Relaxed structures: C2/c V2Se9(110) on F-43m GaP(110)

2 cells of V2Se9(110) on 6 of GaP(110), with [1-12] along [001]; the film is strained by −2.5% and −3.6% in the plane and +2.6% along its normal. The learned potential PET-MAD placed the film on the substrate, for up to three pairs of terminations. DFT then relaxed up to 6 Å on each side of the interface, with the rest of the substrate held and the rest of the film rigid, and the same atoms of each slab alone.

The interface (60 Ga, 60 P, 108 Se and 24 V atoms), relaxed in r2SCAN+rVV10:
252
Lattice="0 10.8689 0 -11.5282 0 0 0 0 57.6" pbc="T T F"
P -7.692 1.202 7.026
P -3.849 1.202 7.026
P -0.006 1.202 7.026
P -7.692 6.637 7.026
P -3.849 6.637 7.026
P -0.006 6.637 7.026
Ga -9.613 2.338 7.626
Ga -5.77 2.338 7.626
Ga -1.927 2.338 7.626
Ga -9.613 7.773 7.626
Ga -5.77 7.773 7.626
Ga -1.927 7.773 7.626
Ga -7.686 0.001 9.075
Ga -3.843 0.001 9.075
Ga -0.001 0.001 9.075
Ga -7.686 5.435 9.075
Ga -3.843 5.435 9.075
Ga -0.001 5.435 9.075
P -9.609 4.078 9.161
P -5.766 4.078 9.161
P -1.923 4.078 9.161
P -9.609 9.512 9.161
P -5.766 9.512 9.161
P -1.923 9.512 9.161
P -7.686 1.336 11.053
P -3.843 1.336 11.053
P -0.001 1.336 11.053
Ga -9.606 2.704 11.09
Ga -5.763 2.704 11.09
Ga -1.92 2.704 11.09
P -7.686 6.77 11.053
P -3.843 6.77 11.053
P -0.001 6.77 11.053
Ga -9.606 8.138 11.09
Ga -5.763 8.138 11.09
Ga -1.92 8.138 11.09
Ga -7.685 0 12.989
Ga -3.843 0 12.989
Ga 0 0 12.989
P -9.607 4.076 12.989
P -5.764 4.076 12.989
P -1.921 4.076 12.989
Ga -7.685 5.434 12.989
Ga -3.843 5.434 12.989
Ga 0 5.434 12.989
P -9.607 9.51 12.989
P -5.764 9.51 12.989
P -1.921 9.51 12.989
P -7.685 1.359 14.91
P -3.843 1.359 14.91
P 0 1.359 14.91
Ga -9.607 2.717 14.91
Ga -5.764 2.717 14.91
Ga -1.921 2.717 14.91
P -7.685 6.793 14.91
P -3.843 6.793 14.91
P 0 6.793 14.91
Ga -9.607 8.152 14.91
Ga -5.764 8.152 14.91
Ga -1.921 8.152 14.91
Ga -7.685 0 16.831
Ga -3.843 0 16.831
Ga 0 0 16.831
P -9.607 4.076 16.831
P -5.764 4.076 16.831
P -1.921 4.076 16.831
Ga -7.685 5.434 16.831
Ga -3.843 5.434 16.831
Ga 0 5.434 16.831
P -9.607 9.51 16.831
P -5.764 9.51 16.831
P -1.921 9.51 16.831
P -7.685 1.359 18.753
P -3.843 1.359 18.753
P 0 1.359 18.753
Ga -9.607 2.717 18.753
Ga -5.764 2.717 18.753
Ga -1.921 2.717 18.753
P -7.685 6.793 18.753
P -3.843 6.793 18.753
P 0 6.793 18.753
Ga -9.607 8.152 18.753
Ga -5.764 8.152 18.753
Ga -1.921 8.152 18.753
P -9.589 4.096 20.636
Ga -7.664 5.438 20.644
Ga -0.013 10.829 20.609
Ga -7.685 0.019 20.715
Ga -3.854 0.029 20.73
P -5.771 4.026 20.738
P -1.939 4.042 20.687
Ga -3.854 5.406 20.651
Ga -0.015 5.404 20.654
P -9.611 9.51 20.704
P -5.759 9.531 20.674
P -1.945 9.499 20.688
P -0.017 1.45 22.418
Ga -9.596 2.724 22.529
P -3.859 6.75 22.55
P -7.681 6.958 22.457
P -11.518 6.76 22.563
Ga -1.918 8.079 22.586
Ga -5.69 8.229 22.636
P -7.715 1.306 22.723
Ga -5.776 2.648 22.711
Ga -1.998 2.737 22.67
Ga -9.668 8.214 22.701
P -3.862 1.284 22.773
Ga -7.698 5.359 24.046
Ga -11.363 10.771 24.057
P -9.708 4.228 24.379
Ga -3.754 5.347 24.44
Ga -0.298 5.415 24.453
P -1.79 9.448 24.488
P -5.816 4.093 24.649
Ga -7.579 10.662 24.609
P -1.986 3.87 24.686
P -5.739 9.184 24.743
Ga -3.845 10.579 24.653
P -9.651 9.402 24.775
Se -8.975 2.681 25.849
Se -1.036 1.034 25.917
Se -3.251 7.015 26.163
Se -0.857 6.883 26.442
V -0.29 9.545 26.436
Se -7.601 5.867 26.523
Se -6.751 0.94 26.649
V -6.769 3.335 26.825
Se -3.732 0.284 27.306
Se -10.413 0.043 27.888
Se -5.007 4.857 28.051
Se -9.401 5.815 28.07
Se -2.148 9.59 28.109
Se -2.005 3.462 28.191
Se -11.278 3.083 28.314
V -1.257 1.08 28.423
Se -7.649 8.697 28.359
Se -5.413 8.142 28.501
Se -10.72 8.684 28.523
Se -5.551 2.75 28.923
Se -7.981 3.923 29.001
V -7.088 6.352 28.998
V -0.939 3.055 30.468
Se -2.585 6.467 30.54
Se -5.976 0.019 30.598
Se -8.391 0.947 30.572
Se -2.638 1.187 30.599
Se -0.184 5.509 30.589
V -6.645 8.421 30.653
Se -0.421 0.616 30.792
Se -6.027 6.042 31.242
Se -8.264 6.579 31.208
Se -3.055 4.313 31.353
Se -8.833 9.679 31.439
Se -10.227 3.574 31.519
Se -4.401 9.083 31.604
Se -6.389 2.791 32.715
Se -0.625 8.226 32.715
V -7.266 0.432 32.774
V -1.502 5.866 32.774
Se -0.407 3.52 33.138
Se -6.171 8.954 33.138
Se -9.338 1.221 33.893
Se -5.169 1.251 33.89
Se -10.934 6.685 33.89
Se -3.574 6.656 33.893
Se -8.334 4.379 34.659
Se -2.569 9.814 34.659
V -7.242 2.036 35.011
V -1.478 7.47 35.011
Se -2.363 5.109 35.07
Se -8.127 10.543 35.07
Se -5.671 3.653 36.347
Se -10.02 4.294 36.282
Se -11.436 9.088 36.347
Se -4.256 9.728 36.282
Se -0.369 1.307 36.608
Se -2.593 1.827 36.582
Se -6.133 6.742 36.608
Se -8.357 7.261 36.582
Se -6.102 1.512 37.233
V -7.771 4.913 37.203
Se -0.338 6.946 37.233
V -2.007 10.348 37.203
Se -8.482 2.432 37.254
Se -2.718 7.866 37.254
Se -0.821 4.062 38.791
Se -3.205 4.981 38.814
Se -6.585 9.496 38.791
Se -8.969 10.415 38.814
V -1.515 1.581 38.852
V -7.279 7.015 38.852
Se -8.915 5.184 39.445
Se -3.151 10.618 39.445
Se -6.692 4.667 39.476
Se -0.927 10.101 39.476
Se -3.623 2.837 39.7
Se -9.387 8.272 39.7
Se -10.8 2.214 39.786
Se -5.036 7.648 39.786
Se -6.955 1.386 40.974
V -2.067 4.461 41.033
Se -1.191 6.821 40.974
V -7.831 9.896 41.033
Se -0.972 2.115 41.397
Se -6.737 7.549 41.397
Se -11.499 5.28 42.149
Se -5.735 10.715 42.149
Se -4.139 5.251 42.152
Se -9.903 10.685 42.152
Se -8.899 2.974 42.918
Se -3.135 8.409 42.918
V -7.808 0.631 43.27
Se -2.928 3.704 43.329
V -2.044 6.065 43.27
Se -8.693 9.138 43.329
Se -10.585 2.889 44.541
Se -4.821 8.323 44.541
Se -6.237 2.248 44.606
Se -0.473 7.683 44.606
Se -6.758 5.345 44.838
Se -0.994 10.779 44.838
Se -3.211 0.491 44.988
Se -8.975 5.926 44.988
Se -6.654 0.118 45.518
Se -9.047 1.032 45.494
V -8.352 3.518 45.468
Se -0.89 5.552 45.518
Se -3.283 6.466 45.494
V -2.588 8.952 45.468
Se -1.147 2.722 46.818
Se -6.911 8.157 46.818
V -1.994 0.152 47.15
V -7.758 5.587 47.15
Se -4.326 3.593 47.459
Se -10.09 9.027 47.459
Se -7.262 3.21 47.71
Se -9.487 3.786 47.695
Se -1.498 8.645 47.71
Se -3.723 9.22 47.695
Se -11.105 0.597 47.952
Se -5.341 6.032 47.952
Se -4.05 1.375 48.359
Se -9.814 6.81 48.359
V -2.286 3.013 48.766
V -8.05 8.448 48.766
Se -2.257 5.344 49.375
Se -8.021 10.778 49.375
Se -1.312 0.715 49.55
Se -7.076 6.149 49.55
Se -0.894 3.879 50.522
Se -6.658 9.313 50.522

The strained slab of C2/c V2Se9(110) alone (108 Se and 24 V atoms), relaxed in r2SCAN+rVV10:
132
Lattice="0 10.8689 0 -11.5282 0 0 0 0 38.4" pbc="T T F"
Se -8.594 2.798 6.654
Se -2.889 8.197 6.698
Se -2.502 0.413 7.626
Se -8.233 5.888 7.604
Se -7.336 1.28 7.859
Se -1.601 6.685 7.879
V -7.237 3.618 8.421
V -1.509 9.017 8.451
Se -5.453 5.222 8.944
Se -11.234 10.609 8.93
Se -4.233 0.45 9.201
Se -9.953 5.888 9.197
Se -2.364 3.277 9.497
Se -8.116 8.735 9.497
Se -0.124 2.708 9.553
Se -5.876 8.178 9.556
Se -5.301 2.983 9.788
Se -11.072 8.389 9.803
V -1.853 0.883 10.038
V -7.593 6.346 10.03
Se -8.427 3.843 10.362
Se -2.642 9.241 10.415
Se -6.318 0.059 11.72
Se -8.732 0.977 11.683
Se -0.558 5.487 11.713
Se -2.971 6.404 11.685
V -1.253 3.003 11.755
V -7.011 8.448 11.755
Se -0.638 0.606 12.26
Se -2.865 1.188 12.323
Se -6.395 6.048 12.255
Se -8.622 6.628 12.316
Se -3.404 4.27 12.59
Se -9.165 9.711 12.584
Se -10.534 3.634 12.726
Se -4.766 9.074 12.729
V -7.617 0.459 13.916
Se -6.741 2.818 13.857
V -1.853 5.893 13.916
Se -0.977 8.252 13.857
Se -0.758 3.546 14.28
Se -6.522 8.981 14.28
Se -9.689 1.248 15.035
Se -5.521 1.278 15.032
Se -11.285 6.712 15.032
Se -3.925 6.683 15.035
Se -8.685 4.406 15.801
Se -2.921 9.841 15.801
V -7.594 2.062 16.153
Se -2.714 5.136 16.212
V -1.829 7.497 16.153
Se -8.478 10.57 16.212
Se -10.371 4.321 17.424
Se -4.607 9.755 17.424
Se -6.023 3.68 17.489
Se -0.259 9.114 17.489
Se -2.944 1.853 17.724
Se -8.708 7.288 17.724
Se -0.72 1.334 17.75
Se -6.485 6.768 17.75
V -8.122 4.94 18.345
V -2.358 10.374 18.345
Se -6.453 1.538 18.375
Se -8.834 2.459 18.396
Se -0.689 6.973 18.375
Se -3.07 7.893 18.396
Se -1.172 4.089 19.933
Se -6.936 9.523 19.933
V -1.867 1.607 19.995
Se -3.556 5.007 19.956
V -7.631 7.042 19.995
Se -9.32 10.442 19.956
Se -7.043 4.694 20.618
Se -9.267 5.211 20.587
Se -1.279 10.128 20.618
Se -3.503 10.645 20.587
Se -3.974 2.864 20.842
Se -9.738 8.298 20.842
Se -11.151 2.24 20.928
Se -5.387 7.675 20.928
Se -7.306 1.413 22.116
Se -1.542 6.848 22.116
V -2.419 4.488 22.175
V -8.183 9.922 22.175
Se -1.324 2.141 22.539
Se -7.088 7.576 22.539
Se -4.49 5.277 23.294
Se -0.322 5.307 23.291
Se -10.254 10.712 23.294
Se -6.086 10.742 23.291
Se -9.25 3.001 24.06
Se -3.486 8.435 24.06
V -8.159 0.657 24.412
V -2.395 6.092 24.412
Se -3.28 3.73 24.471
Se -9.044 9.165 24.471
Se -6.588 2.275 25.748
Se -10.936 2.916 25.683
Se -0.824 7.71 25.748
Se -5.172 8.35 25.683
Se -7.109 5.371 25.98
Se -1.345 10.806 25.98
Se -3.562 0.518 26.13
Se -9.326 5.953 26.13
Se -9.399 1.059 26.636
V -8.704 3.545 26.61
Se -3.635 6.493 26.636
V -2.94 8.979 26.61
Se -7.005 0.144 26.66
Se -1.242 5.579 26.66
Se -1.498 2.749 27.96
Se -7.263 8.183 27.96
V -2.345 0.179 28.292
V -8.109 5.613 28.292
Se -4.677 3.62 28.601
Se -10.441 9.054 28.601
Se -9.838 3.812 28.837
Se -4.074 9.247 28.837
Se -7.613 3.237 28.852
Se -1.849 8.671 28.852
Se -11.456 0.624 29.095
Se -5.692 6.059 29.095
Se -4.401 1.402 29.501
Se -10.165 6.836 29.501
V -2.637 3.04 29.909
V -8.401 8.474 29.909
Se -2.608 5.37 30.517
Se -8.372 10.805 30.517
Se -1.663 0.741 30.692
Se -7.427 6.176 30.692
Se -1.246 3.906 31.664
Se -7.01 9.34 31.664
